Relaxed surfaces of SbN9 (R-3)

Miller indices refer to the conventional cell with roughly a = 7.2 Å, c = 19.4 Å. A slab's termination, or an adsorbate's site, needn't be the most stable one. Unless it was free, the lattice is the bulk crystal's, which may come from another functional.

A (0001) slab (36 N and 4 Sb atoms), relaxed in r2SCAN+rVV10:
40
Lattice="7.127 0 0 -3.5635 6.1722 0 0 0 25.3354" pbc="T T F"
N -0.697 1.666 7.106
N 2.469 4.736 7.106
N -1.772 5.942 7.106
N 0.027 2.108 7.861
N -1.752 5.095 7.861
N 1.725 5.141 7.861
N 0.809 2.573 8.674
N -1.74 4.185 8.674
N 0.931 5.586 8.674
Sb 3.563 2.057 8.977
Sb 0 4.115 9.949
N 2.669 0.57 10.247
N 5.299 2.027 10.247
N 2.722 3.576 10.247
N 1.861 0.987 11.058
N 5.342 1.119 11.058
N 3.487 4.067 11.058
N 5.401 0.278 11.818
N 1.104 1.356 11.818
N 4.186 4.538 11.818
N -1.104 2.759 13.517
N 1.726 3.836 13.517
N -0.622 5.749 13.517
N 3.64 0.048 14.278
N 1.785 2.996 14.278
N 5.266 3.128 14.278
N 4.405 0.539 15.089
N 1.828 2.088 15.089
N 4.458 3.545 15.089
Sb 0 0 15.387
Sb 3.563 2.057 16.359
N -0.809 1.542 16.661
N 2.633 4.701 16.661
N -1.824 6.102 16.661
N -0.027 2.007 17.474
N 1.839 5.145 17.474
N -1.812 5.192 17.474
N 0.697 2.448 18.229
N -1.791 4.345 18.229
N 1.095 5.551 18.229

A (10-17) slab (90 N and 10 Sb atoms), relaxed in r2SCAN+rVV10 with the first 48 atoms held:
100
Lattice="7.127 0 0 -3.5635 15.7494 0 0 0 29.7301" pbc="T T F"
N -1.713 9.244 11.765
N 4.468 4.08 12.059
N 1.737 7.985 12.091
N 4.204 11.954 12.136
N 6.486 1.43 12.598
N 1.826 5.399 12.643
N -0.905 9.304 12.674
N 5.276 4.14 12.969
N 1.788 4.24 13.013
N 3.501 12.076 13.019
Sb 0 7.428 13.245
N 4.396 6.832 13.277
N 1.734 3.162 13.364
N 1.093 14.852 13.419
N 6.034 4.176 13.813
N 1.83 0.117 13.868
Sb 0 11.6 13.987
N 2.731 12.196 13.955
N 3.626 6.952 14.213
N -1.788 14.788 14.219
N 1.851 14.888 14.263
N 4.204 1.848 14.634
N 0.905 9.724 14.558
N -1.826 13.629 14.589
N 2.923 7.074 15.096
N -1.737 11.043 15.141
N 2.659 14.948 15.173
N 3.501 1.971 15.517
N 1.713 9.784 15.467
N -1.775 9.884 15.511
Sb 3.563 13.072 15.743
N 0.833 12.476 15.776
N 1.093 4.747 15.917
N -1.83 8.806 15.862
N 2.471 9.82 16.311
N 5.393 5.761 16.366
Sb 0 1.494 16.485
N 2.731 2.09 16.453
N 5.339 4.683 16.717
N 0.063 12.596 16.711
N 1.851 4.783 16.761
N 5.301 3.523 17.087
N 0.641 7.492 17.133
N -2.659 15.368 17.056
N 5.39 0.938 17.639
N -0.641 12.718 17.594
N 2.659 4.842 17.671
N -1.851 15.428 17.965
N 4.074 0.348 7.105
N 3.429 0.686 7.976
N 1.097 3.637 8.396
N 5.31 4.722 8.803
N 2.705 1.032 8.895
Sb 0.032 0.535 8.993
N 5.303 3.639 9.14
N 1.859 3.677 9.239
N -2.725 14.376 9.366
N 5.307 2.472 9.498
N 0.672 6.438 9.623
N 1.823 15.645 10.05
N 2.666 3.723 10.148
N -1.915 14.312 10.268
N -0.044 6.496 10.503
N 1.809 14.493 10.477
Sb 3.618 1.837 10.672
N 0.847 1.325 10.779
N 4.66 9.19 10.918
N 1.766 13.437 10.878
N -1.147 14.227 11.106
N 1.757 10.206 11.304
N -0.816 6.55 11.445
Sb 3.555 5.962 11.5
N 0.069 1.375 11.716
N 1.742 9.137 11.683
N -0.069 7.548 18.014
N 1.821 15.535 18.047
Sb 3.572 2.961 18.23
N 0.816 2.372 18.285
N 1.807 14.466 18.426
N 4.711 10.445 18.624
N -1.097 15.482 18.812
N 1.797 11.235 18.853
N -0.847 7.598 18.951
Sb 3.509 7.085 19.058
N 0.044 2.426 19.227
N 1.754 10.179 19.253
N -1.648 10.36 19.462
N 4.461 5.2 19.582
N 1.741 9.027 19.68
N 6.455 2.485 20.107
N 1.82 6.451 20.232
N -0.839 10.296 20.365
N 5.268 5.246 20.491
N 1.824 5.284 20.59
Sb -0.032 8.388 20.737
N 4.422 7.891 20.835
N 1.817 4.201 20.928
N -1.097 5.286 21.334
N 3.698 8.237 21.754
N 3.053 8.574 22.625

A (10-14) slab (54 N and 6 Sb atoms), relaxed in r2SCAN+rVV10 with the first 22 atoms held:
60
Lattice="7.127 0 0 0 10.4095 0 0 0 27.3208" pbc="T T F"
N 0.063 3.225 11.736
N 7.064 8.486 11.806
N 6.486 3.132 12.622
Sb 3.563 7.791 12.631
N 4.468 5.833 12.735
N 6.294 8.377 12.743
N 4.656 0.675 12.861
N 1.83 1.552 13.54
N 1.775 0.421 13.622
N 5.276 5.673 13.632
N 1.826 6.974 13.618
N 5.414 0.507 13.689
N 1.788 5.759 13.699
N 1.737 9.616 13.702
N 1.734 4.628 13.781
N 6.034 5.506 14.46
N 6.222 0.347 14.586
N 4.396 8.213 14.578
N 4.204 3.049 14.699
Sb 0 8.799 14.69
N 3.626 8.104 15.515
N 3.501 2.956 15.585
N 4.097 3.505 7.015
N 3.436 3.511 7.937
N 2.786 0.379 8.049
N 1.767 0.718 8.422
N 0.661 1.002 8.842
Sb 0.009 2.981 8.891
N 2.697 3.501 8.911
N 1.1 6.193 9.018
N 5.324 7.138 9.693
N 5.371 2.159 9.771
N 5.296 6.008 9.775
N 5.28 0.944 9.922
N 5.285 4.789 9.857
N 1.849 6.038 9.857
N 5.138 10.245 10.089
N 0.848 3.335 10.812
Sb 3.584 3.924 10.827
N 2.646 5.876 10.767
N 0.654 8.586 10.931
N 2.91 8.004 16.39
Sb 7.106 2.257 16.494
N 2.715 2.846 16.509
N 0.918 0.305 16.554
N 5.553 6.345 17.232
N 5.41 5.236 17.399
N 1.714 0.143 17.463
N 5.395 0.173 17.545
N 5.405 1.392 17.464
N 5.32 4.022 17.55
N 5.367 9.452 17.628
N 2.464 10.397 18.303
N 0.866 2.679 18.41
Sb 3.555 3.2 18.43
N 2.903 5.178 18.479
N 1.796 5.462 18.899
N 0.777 5.802 19.272
N 0.127 2.67 19.384
N 6.594 2.675 20.306

A (01-15) slab (72 N and 8 Sb atoms), relaxed in r2SCAN+rVV10 with the first 40 atoms held:
80
Lattice="7.127 0 0 3.5635 12.1018 0 0 0 30.9881" pbc="T T F"
N 1.826 2.914 12.645
N 2.659 5.933 12.6
N 6.486 12.046 12.645
N 3.626 0.742 13.042
N 5.339 6.81 13.007
N 8.978 6.717 13.064
N 4.396 1.582 13.471
N 8.22 7.434 13.51
N 8.861 10.437 13.642
Sb 3.563 3.554 13.756
Sb 7.127 1.273 13.981
N 5.393 6.491 14.095
N 6.034 9.494 14.227
N 6.294 3.244 14.266
N 7.064 4.084 14.695
N 8.915 10.119 14.73
N 5.276 10.211 14.673
N 1.737 1.912 15.092
N 7.768 4.882 15.092
N 4.468 10.996 15.137
N 6.222 0.686 15.851
N 2.923 6.8 15.896
N 8.953 9.769 15.896
N 5.414 1.47 16.315
N 1.775 1.563 16.258
N 3.626 7.597 16.293
N 4.396 8.438 16.722
N 4.656 2.188 16.762
N 5.297 5.19 16.893
Sb 3.563 10.409 17.007
Sb 7.127 8.128 17.232
N 1.83 1.245 17.346
N 2.471 4.247 17.478
N 6.294 10.099 17.517
N 1.713 4.965 17.924
N 7.064 10.94 17.946
N 5.352 4.872 17.981
N 8.864 8.767 18.343
N 7.768 11.737 18.343
N 8.032 5.749 18.388
N 5.23 8.349 7.088
N 5.314 8.254 8.21
N 9.957 10.225 8.366
N 8.91 9.825 8.56
N 7.775 9.404 8.687
N 6.427 5.15 9.299
N 5.341 8.122 9.434
N 7.161 5.906 9.723
N 7.949 6.719 10.18
N 1.792 3.538 10.373
Sb 7.103 8.663 10.517
Sb 3.57 6.556 10.728
N 6.018 2.558 11.009
N 2.674 8.478 11.022
N 3.401 9.409 11.329
N 5.279 3.307 11.436
N 1.815 3.238 11.467
N 4.04 10.302 11.614
N 5.289 7.167 11.845
N 4.492 4.12 11.891
N 5.402 4.515 19.143
N 6.198 7.562 19.097
N 6.651 1.379 19.374
N 8.876 8.443 19.521
N 5.411 8.375 19.552
N 7.289 2.273 19.659
N 8.016 3.204 19.966
N 4.672 9.124 19.979
Sb 7.12 5.126 20.26
Sb 3.587 3.019 20.471
N 8.898 8.143 20.615
N 2.742 4.963 20.808
N 3.529 5.775 21.265
N 5.349 3.559 21.554
N 4.263 6.531 21.689
N 2.915 2.277 22.301
N 1.78 1.857 22.428
N 0.733 1.457 22.622
N 5.377 3.427 22.778
N 5.461 3.332 23.9

A (01-12) slab (54 N and 6 Sb atoms), relaxed in r2SCAN+rVV10:
60
Lattice="7.127 0 0 0 7.5871 0 0 0 31.9366" pbc="T T F"
N 5.232 1.241 7.373
N 2.845 3.499 7.69
N 1.805 3.202 8.043
N 0.679 2.853 8.346
N 5.339 1.622 8.43
N 5.393 2.012 9.597
N 6.816 6.769 10.217
Sb 0.023 2.992 10.323
N 0.263 0.116 10.513
N 4.113 4.969 10.529
N 3.466 4.05 10.687
N 0.898 1.103 10.848
N 2.733 3.087 10.842
Sb 3.629 1.219 11.394
N 5.323 2.256 12.182
N 1.793 5.929 12.298
N 6.042 5.37 13.12
N 5.295 6.21 13.287
N 2.703 1.455 13.35
N 1.87 2.337 13.431
N 5.351 2.455 13.382
N 1.829 6.118 13.418
N 4.502 7.123 13.428
N 1.088 3.157 13.517
N 5.408 2.654 14.497
N 1.847 6.313 14.619
Sb 3.583 7.364 15.356
N 2.899 3.634 15.941
N 3.615 4.515 15.935
N 4.399 5.446 15.935
N 7.076 0.617 16.002
N 0.665 1.498 15.995
N 6.291 7.273 16.002
Sb 7.107 5.355 16.581
N 1.717 6.407 17.318
N 5.282 2.478 17.44
N 2.476 1.975 18.419
N 1.694 2.795 18.505
N 6.189 5.597 18.509
N 1.735 6.601 18.519
N 5.339 2.677 18.555
N 0.861 3.677 18.586
N 5.395 6.51 18.65
N 4.649 7.349 18.817
N 1.771 6.791 19.638
N 5.367 2.876 19.754
Sb 7.062 3.913 20.542
N 0.83 2.045 21.094
N 2.665 4.029 21.089
N 0.097 1.082 21.25
N 6.578 0.163 21.407
N 3.3 5.016 21.423
Sb 3.54 2.14 21.613
N 3.874 5.951 21.72
N 5.297 3.12 22.339
N 5.352 3.51 23.507
N 2.885 2.279 23.59
N 1.758 1.93 23.894
N 0.719 1.633 24.246
N 5.459 3.891 24.564

A (11-26) slab (90 N and 10 Sb atoms), relaxed in r2SCAN+rVV10:
100
Lattice="10.4095 0 0 -4.8796 11.339 0 0 0 29.7115" pbc="T T F"
N -1.629 3.889 7.17
N -1.925 4.759 7.841
N 5.152 6.481 7.909
N -2.236 5.719 8.521
N 5.487 6.402 8.985
N 3.347 8.447 9.521
Sb 8.717 1.519 9.934
N 4.584 3.446 9.868
N 5.705 3.469 10.034
N 1.411 3.96 10.03
N 0.286 0.832 10.136
N 0.308 3.718 10.117
N -0.895 3.514 10.223
N 6.914 3.485 10.21
N 5.833 6.324 10.164
N 3.362 9.38 10.168
N 5.572 0.446 10.258
Sb 7.781 5.412 10.554
N 3.386 10.387 10.855
N 0.565 0.323 11.202
N 5.694 0.048 11.315
N -0.102 8.044 11.679
N 3.24 1.583 11.843
N 8.344 1.41 12.017
Sb 4.045 6.161 12.079
N 0.96 8.136 12.068
N -4.018 11.178 12.189
N -3.246 8.332 12.443
N 3.289 2.54 12.451
N 4.821 8.101 12.525
N 2.108 8.195 12.484
N 6.037 8.204 12.48
N 0.933 10.972 12.455
N 8.474 2.46 12.621
N 5.935 5.293 12.585
N 0.663 5.244 12.662
Sb 2.855 10.15 12.952
N 3.356 3.588 13.072
N 8.592 3.425 13.204
N 0.828 4.798 13.692
N 6.075 4.874 13.718
N 3.534 5.965 14.204
N -1.644 6.346 14.217
Sb -1.013 10.787 14.54
N -0.233 1.387 14.718
N 0.897 1.464 14.787
N 0.992 4.327 14.803
N 6.234 4.467 14.766
N -1.617 7.295 14.845
N 4.721 1.416 14.851
N 2.11 1.524 14.861
N 5.934 1.475 14.925
N 3.568 6.984 14.867
N 6.126 9.811 14.946
N 0.96 9.952 14.908
N 7.064 1.552 14.993
Sb 2.964 3.492 15.172
N 3.595 7.932 15.494
N -1.582 8.313 15.507
N 6.286 9.405 15.994
N 1.123 9.48 16.02
N 3.769 10.854 16.507
N -1.405 10.691 16.64
Sb -0.904 4.129 16.759
N 1.288 9.034 17.05
N 8.767 0.48 17.091
N 6.426 8.986 17.126
N -0.157 6.084 17.227
N 6.323 6.074 17.232
N 7.539 6.178 17.186
N 3.542 0.399 17.261
N 1.019 3.306 17.257
N 5.197 5.946 17.268
N 5.969 3.1 17.523
N 0.991 6.143 17.643
Sb -2.093 8.118 17.632
N 8.897 1.529 17.694
N 3.591 1.356 17.868
N 2.053 6.235 18.032
N 1.137 2.892 18.397
N 6.266 2.617 18.51
N -1.435 3.891 18.857
Sb 4.58 8.867 19.158
N 1.259 2.493 19.454
N -1.411 4.898 19.544
N 6.528 7.954 19.548
N 2.846 10.765 19.488
N 5.447 10.793 19.502
N 6.545 2.107 19.575
N 1.643 10.561 19.594
N 0.541 10.318 19.681
N -3.754 10.809 19.677
Sb 8.523 1.42 19.778
N -2.633 10.832 19.844
N -1.395 5.832 20.19
N 6.874 7.877 20.726
N 4.187 8.56 21.19
N -3.2 7.798 21.803
N 3.877 9.519 21.87
N 3.581 10.389 22.541

A (11-23) slab (72 N and 8 Sb atoms), relaxed in r2SCAN+rVV10:
80
Lattice="7.5871 0 0 3.3474 11.8818 0 0 0 29.0901" pbc="T T F"
N 5.017 9.37 6.99
N 5.566 10.172 7.583
N 6.163 11.05 8.175
N 0.813 1.624 8.379
N 8.27 7.21 8.764
N 7.351 7.725 9.183
N 1.373 1.29 9.302
N 5.522 5.504 9.451
N 6.389 8.321 9.644
Sb 4.482 7.294 9.823
N 1.455 4.168 9.997
N 1.971 0.949 10.322
Sb 6.333 10.914 10.257
N 5.886 4.864 10.415
N 4.446 9.923 10.447
N 3.465 10.648 10.497
N 10.124 11.299 10.546
N 2.158 4.858 10.556
N 2.931 5.616 11.122
N 6.24 4.229 11.293
N 9.275 8.491 11.294
N 4.886 1.567 11.722
N 4.815 7.215 11.92
N 4.012 2.157 12.138
N 5.699 7.936 12.346
N 9.461 7.962 12.282
N 3.087 2.816 12.588
Sb 1.192 1.801 12.728
N 5.583 11.805 12.747
N 6.52 8.595 12.768
N 8.801 4.519 13.341
Sb 3.117 5.509 13.268
N 9.655 7.413 13.349
N 8.67 10.679 13.294
N 7.846 5.212 13.639
N 9.515 11.296 13.742
N 5.761 11.279 13.829
N 6.939 5.837 13.914
N 7.08 0.074 14.198
N 5.892 3.006 14.265
N 5.935 10.762 14.826
N 1.4 1.812 14.892
N 4.888 7.931 15.176
N 2.312 2.472 15.348
N 6.066 2.489 15.261
N 3.981 8.556 15.452
N 2.172 6.355 15.741
N 3.026 9.249 15.749
N 3.157 3.089 15.796
Sb 8.71 8.259 15.822
N 6.244 1.963 16.343
N 5.307 5.173 16.322
Sb 7.287 0.085 16.362
N 8.74 10.952 16.502
N 6.128 5.832 16.744
N 2.366 5.806 16.808
N 7.815 11.611 16.952
N 7.012 6.553 17.17
N 3.593 0.319 17.368
N 2.552 5.277 17.796
N 5.587 9.539 17.797
N 8.896 8.152 17.968
N 1.703 2.469 18.544
N 9.669 8.91 18.534
N 8.362 3.119 18.593
N 7.381 3.845 18.643
N 5.941 8.904 18.675
N 6.508 0.937 18.768
Sb 5.494 2.854 18.833
N 2.785 9.6 19.093
Sb 7.345 6.474 19.267
N 5.438 5.447 19.446
N 6.305 8.263 19.639
N 7.106 0.596 19.788
N 4.476 6.042 19.907
N 3.557 6.558 20.326
N 0.079 0.262 20.711
N 5.664 2.718 20.915
N 6.261 3.596 21.507
N 6.81 4.398 22.1

A (10-11) slab (54 N and 6 Sb atoms), relaxed in r2SCAN+rVV10:
60
Lattice="7.127 0 0 -3.5635 6.6982 0 0 0 30.3334" pbc="T T F"
N 4.039 4.691 6.813
N 0.818 2.022 7.087
N 5.318 0.228 7.39
N 1.554 1.224 7.627
N 3.405 4.332 7.681
N 5.359 1.225 7.926
N 2.259 0.462 8.099
Sb 0.002 3.561 8.282
N 5.374 2.297 8.518
N 2.682 3.951 8.589
N -1.825 4.43 10.039
N 0.83 2.744 10.059
N 1.06 6.073 10.223
Sb 3.58 3.18 10.373
N -1.797 5.489 10.64
N 0.05 2.12 10.758
N 1.841 5.478 10.795
N -1.749 6.477 11.194
N -0.656 1.532 11.422
N 2.671 4.849 11.424
N 4.488 3.738 13.006
N 4.202 0.318 13.06
N 1.741 2.141 13.199
N 5.288 3.097 13.664
N -0.064 6.443 13.744
N 1.798 3.124 13.764
Sb 3.572 5.402 14.022
N -1.088 2.487 14.257
N 1.835 4.175 14.378
N -0.834 5.83 14.461
N 4.398 4.659 15.873
N 1.729 6.315 15.955
N 1.088 1.304 16.076
Sb -0.008 5.088 16.312
N 5.329 0.668 16.569
N 3.628 4.047 16.59
N 1.839 0.694 16.669
N 5.386 1.651 17.135
N 2.639 0.054 17.328
N 2.925 3.474 17.273
N 0.656 2.259 18.911
N 0.893 5.64 18.91
N -1.815 4.012 19.14
N 1.722 5.012 19.538
N -0.05 1.672 19.575
N -1.767 5.001 19.693
Sb 3.547 0.612 19.96
N 2.504 4.417 20.11
N 6.297 1.047 20.274
N -1.738 6.06 20.295
N 0.882 6.539 21.745
N 1.753 1.495 21.815
Sb -0.002 0.231 22.051
N 4.868 3.33 22.235
N 1.768 2.567 22.407
N 5.573 2.567 22.706
N 0.159 6.158 22.653
N 1.809 3.563 22.943
N -0.818 1.769 23.246
N -0.475 5.799 23.521

A (02-21) slab (90 N and 10 Sb atoms), relaxed in r2SCAN+rVV10:
100
Lattice="7.127 0 0 -3.5635 12.9138 0 0 0 32.79" pbc="T T F"
N -1.565 7.565 7.739
N 0.811 9.669 7.864
N 1.696 8.86 8.05
N 2.535 8.104 8.2
N -1.643 8.421 8.471
N -3.061 12.277 8.71
N -1.747 9.347 9.276
N 3.43 11.586 9.343
Sb 0.005 10.583 9.588
N 2.708 10.859 10.01
N 5.341 1.103 10.251
N 0.816 2.881 10.784
N 0.854 9.081 10.84
N 1.56 1.931 10.9
N 2.273 1.043 10.972
N 0.174 8.08 10.994
N 5.368 1.759 11.173
N -0.441 7.14 11.157
Sb 3.636 9.362 11.214
N -1.798 10.646 11.517
N 4.046 5.42 11.853
N 5.368 2.458 12.18
N 3.414 4.665 12.418
N 1.084 11.977 12.423
Sb -0.007 3.688 12.55
N -1.775 11.326 12.526
N 1.877 11.2 12.668
N 2.72 10.367 12.937
N 2.692 3.877 13.003
N 1.81 7.062 13.214
N -1.724 11.965 13.461
N 0.829 2.142 13.747
N 4.523 8.631 13.767
N -1.843 7.713 14.015
N 0.048 1.278 14.104
Sb 3.575 2.362 14.237
N -1.125 6.855 14.208
N 1.84 7.695 14.157
N 6.467 0.46 14.445
N 5.295 3.622 14.528
N 1.852 8.365 15.172
N 1.08 5.019 15.416
Sb 3.589 9.624 15.425
N 0.657 11.473 15.351
N 5.328 4.271 15.558
N 1.847 4.215 15.659
N -0.055 10.661 15.699
N 2.658 3.354 15.937
N -0.835 9.799 16.061
N 1.745 0.096 16.281
N 5.382 4.886 16.509
N 4.399 8.097 16.729
N 4.469 1.628 16.853
N 5.28 0.767 17.131
N 3.619 7.235 17.091
N 1.799 0.711 17.232
N 2.906 6.423 17.439
Sb -0.025 8.271 17.365
N 2.483 12.877 17.374
N 1.712 9.53 17.618
N 1.832 1.36 18.262
N 0.66 4.522 18.345
Sb 3.552 2.62 18.553
N 1.724 10.2 18.633
N -2.438 11.041 18.582
N -0.048 3.704 18.686
N -1.72 10.182 18.775
N 6.298 2.84 19.043
N -0.96 9.264 19.023
N 5.287 5.93 19.329
N 1.754 10.834 19.576
N 4.435 1.105 19.787
N 0.844 7.529 19.853
N 1.686 6.695 20.122
Sb 0.007 1.294 20.24
N -1.788 6.569 20.264
N 3.713 0.317 20.372
N 2.479 5.918 20.367
N 1.759 2.524 20.61
N -0.483 12.475 20.937
N -1.765 7.249 21.273
N 1.759 3.223 21.617
Sb -0.073 8.534 21.576
N 4.005 10.756 21.633
N 4.854 3.939 21.818
N 3.39 9.815 21.796
N 5.567 3.051 21.89
N 6.311 2.1 22.006
N 2.709 8.815 21.95
N 1.786 3.879 22.539
N 0.856 7.037 22.78
Sb 3.558 7.313 23.202
N 0.134 6.31 23.447
N -1.816 8.548 23.514
N -0.503 5.618 24.08
N -1.921 9.475 24.319
N 1.029 9.792 24.59
N 1.868 9.035 24.74
N 2.753 8.227 24.926
N -1.999 10.331 25.051

A (11-20) slab (72 N and 8 Sb atoms), relaxed in r2SCAN+rVV10:
80
Lattice="7.5871 0 0 0.8924 10.3712 0 0 0 29.9115" pbc="T T F"
N 3.3 9.5 6.931
N 6.256 0.23 7.066
N 2.219 0.092 7.505
N 5.537 0.088 7.927
N 1.959 1.127 8.088
N 7.121 7.768 8.717
N 5.64 10.338 8.861
N 6.926 2.567 9.073
N 8.215 8.052 9.16
N 1.677 8.287 9.541
Sb 3.138 1.784 9.677
N 0.258 2.525 9.734
Sb 5.422 8.383 9.794
N 2.854 5.37 10.377
N 1.228 2.502 10.48
N 3.843 10.33 10.758
N 5.721 4.253 11.271
N 2.159 5.233 11.263
N 6.017 5.345 11.359
N 6.329 6.522 11.43
N 6.581 9.111 11.421
N 5.984 1.069 11.549
N 2.854 10.222 11.459
N 6.726 10.32 11.476
N 1.943 10.099 12.121
N 1.398 5.127 12.211
N 3.078 2.607 12.349
N 3.629 7.569 12.523
N 4.004 2.624 13.138
Sb 1.161 3.175 13.092
Sb 7.376 7.183 13.205
N 4.508 7.675 13.237
N 4.893 2.627 13.843
N 7.03 5.236 14.039
N 5.446 7.793 14.001
N 6.575 0.114 14.341
N 6.109 5.162 14.832
N 2.163 3.928 14.867
N 2.293 5.133 14.928
N 2.712 9.296 14.901
N 1.947 0.052 14.983
N 2.077 1.258 15.045
N 2.42 6.261 15.011
N 5.718 0.024 15.08
N 5.252 5.072 15.57
N 7.273 7.764 15.91
N 5.689 10.321 15.872
N 6.934 2.559 16.069
N 8.211 7.882 16.675
Sb 5.343 8.374 16.706
Sb 3.079 2.011 16.82
N 0.235 2.561 16.773
N 1.503 7.987 17.389
N 1.162 2.579 17.563
N 2.842 0.059 17.7
N 3.19 5.458 17.791
N 5.843 4.117 18.362
N 5.994 5.237 18.435
N 2.278 5.335 18.453
N 6.139 6.446 18.49
N 6.391 9.035 18.482
N 6.106 0.933 18.641
N 6.702 10.212 18.552
N 2.974 10.324 18.649
N 1.289 5.226 19.154
N 3.012 2.683 19.432
N 2.278 10.187 19.535
Sb 7.297 7.174 20.118
N 3.982 2.66 20.178
Sb 1.102 3.402 20.234
N 3.455 7.27 20.371
N 4.901 2.619 20.839
N 4.504 7.505 20.751
N 7.079 5.219 21.05
N 5.598 7.789 21.195
N 2.281 4.059 21.824
N 6.29 5.098 21.984
N 2.021 5.094 22.406
N 5.571 4.955 22.845
N 1.832 6.057 22.98

A (2-1-13) slab (72 N and 8 Sb atoms), relaxed in r2SCAN+rVV10 with the first 40 atoms held:
80
Lattice="7.5871 0 0 3.3474 11.8818 0 0 0 30.2084" pbc="T T F"
N 4.756 5.625 12.443
N 5.539 8.531 12.381
N 4.546 11.501 12.411
N 1.864 4.785 12.706
N 5.664 4.862 12.721
N 3.603 10.82 12.772
N 6.503 4.138 12.966
N 10.299 10.195 13.094
Sb 6.449 11.008 13.303
N 5.902 1.188 13.361
N 1.686 5.224 13.737
Sb 4.485 7.286 13.795
N 8.222 8.1 14.004
N 1.084 2.274 14.132
N 7.332 7.474 14.326
N 1.923 1.55 14.376
N 5.723 1.628 14.392
N 2.831 0.787 14.654
N 6.388 6.793 14.687
N 5.396 9.763 14.717
N 5.539 2.119 15.491
N 4.546 5.089 15.521
N 8.104 11.094 15.554
N 5.212 10.254 15.816
N 9.011 10.331 15.832
N 3.603 4.408 15.882
N 9.851 9.608 16.076
N 2.712 3.782 16.204
Sb 6.449 4.595 16.413
N 9.249 6.658 16.471
N 5.033 10.694 16.847
Sb 4.485 0.874 16.906
N 0.635 1.687 17.115
N 4.431 7.744 17.242
N 7.332 1.061 17.437
N 5.271 7.02 17.487
N 9.07 7.097 17.503
N 6.388 0.381 17.797
N 5.396 3.351 17.828
N 6.178 6.257 17.765
N 2.904 2.237 7.239
N 2.579 2.635 8.247
N 8.89 6.055 9.249
N 2.247 3.115 9.327
N 1.283 0.327 9.361
N 7.892 5.396 9.461
N 5.531 11.402 9.495
N 6.933 4.804 9.627
N 6.358 10.627 9.602
Sb 3.076 5.484 10.209
N 5.74 7.704 10.184
N 5.023 2.318 10.668
Sb 1.228 1.88 10.77
N 4.095 1.838 11.11
N 8.636 8.694 11.067
N 5.639 8.09 11.244
N 9.479 7.96 11.254
N 2.82 7.199 11.497
N 3.112 1.311 11.609
N 2.052 4.276 11.617
N 8.882 7.606 18.591
N 7.823 10.571 18.6
N 8.115 4.682 18.711
N 5.296 3.792 18.964
N 1.456 3.921 18.954
N 2.298 3.188 19.141
N 6.84 10.044 19.098
Sb 9.706 10.002 19.439
N 5.911 9.564 19.541
N 5.194 4.178 20.024
Sb 7.858 6.398 19.999
N 4.576 1.255 20.607
N 4.001 7.078 20.581
N 5.403 0.48 20.713
N 3.042 6.486 20.748
N 9.652 11.555 20.848
N 8.688 8.767 20.881
N 2.045 5.827 20.96
N 8.356 9.246 21.961
N 8.031 9.644 22.969

A (20-25) slab (90 N and 10 Sb atoms), relaxed in r2SCAN+rVV10 with the first 44 atoms held:
100
Lattice="7.127 0 0 -3.5635 16.3815 0 0 0 29.0898" pbc="T T F"
N 0.641 10.288 11.943
N 4.656 2.149 12.008
N -0.641 4.595 12.343
N 2.471 12.733 12.278
N 1.737 0.526 12.489
N 1.775 1.727 12.691
N 5.414 1.795 12.776
N -0.063 9.993 12.784
N 1.83 2.846 12.872
N 0.833 15.34 13.017
N 4.468 7.198 13.077
Sb 3.563 15.885 13.261
Sb 3.563 9.126 13.427
N 6.222 1.432 13.611
N -0.833 9.671 13.671
N 1.734 5.784 13.816
N 5.276 6.835 13.912
N 0.063 15.019 13.904
N 1.788 6.903 13.997
N 1.826 8.103 14.199
N 4.204 4.035 14.345
N -2.471 12.278 14.41
N -1.093 6.481 14.68
N -0.641 14.724 14.745
N 1.737 10.655 14.891
N 1.775 11.855 15.093
N 3.501 3.74 15.186
N -1.713 11.924 15.177
N 1.83 12.975 15.274
N 4.396 9.087 15.419
N 0.905 0.945 15.478
Sb 0 9.632 15.663
Sb 0 2.873 15.829
N -0.905 11.561 16.013
N 2.731 3.418 16.073
N 1.734 15.913 16.218
N 1.713 0.582 16.314
N 3.626 8.766 16.306
N 5.352 0.65 16.399
N 5.39 1.851 16.601
N -2.923 14.163 16.747
N 1.093 6.025 16.812
N 2.471 0.228 17.081
N 2.923 8.471 17.146
N 4.137 5.964 6.981
N 3.478 5.872 7.901
N 0.877 3.415 8.157
Sb 0.047 5.269 8.709
N 2.74 5.765 8.866
N 1.611 2.879 8.961
N 5.339 1.866 9.053
N 5.401 2.986 9.203
N 5.426 4.198 9.381
N -3.017 16.036 9.39
N 1.143 8.362 9.519
N 2.314 2.353 9.688
N 5.336 6.762 10.051
N 5.344 7.976 10.2
N 1.888 8.024 10.307
N -1.765 9.101 10.335
N 3.459 16.001 10.318
N 0.882 5.185 10.651
N 0.935 13.512 10.671
Sb 3.609 5.746 10.836
Sb 0.035 15.385 11.073
N 2.678 7.668 11.164
N 2.716 15.959 11.285
N 0.087 4.879 11.524
N -1.859 12.014 11.461
N 1.722 13.12 11.507
N -1.767 13.134 11.597
N -1.719 14.347 11.767
N 5.283 4.412 17.323
N 5.33 5.624 17.493
N 1.842 5.638 17.582
N 5.423 6.744 17.629
N 3.477 13.879 17.566
N 0.848 2.8 17.805
N 0.885 11.091 17.926
Sb 3.528 3.373 18.017
Sb -0.045 13.012 18.254
N 2.628 5.246 18.419
N 2.682 13.573 18.439
N 0.105 2.757 18.772
N -1.799 9.657 18.755
N 1.676 10.735 18.782
N -1.78 10.782 18.889
N -1.773 11.997 19.039
N 4.813 0.024 19.402
N 2.42 10.396 19.571
N -0.547 2.722 19.699
N -1.863 14.56 19.709
N -1.837 15.772 19.887
N 1.788 0.511 20.037
N 1.952 15.88 20.129
N 0.824 12.993 20.224
Sb 3.516 13.489 20.381
N 2.687 15.344 20.933
N 0.085 12.886 21.188
N -0.573 12.795 22.109
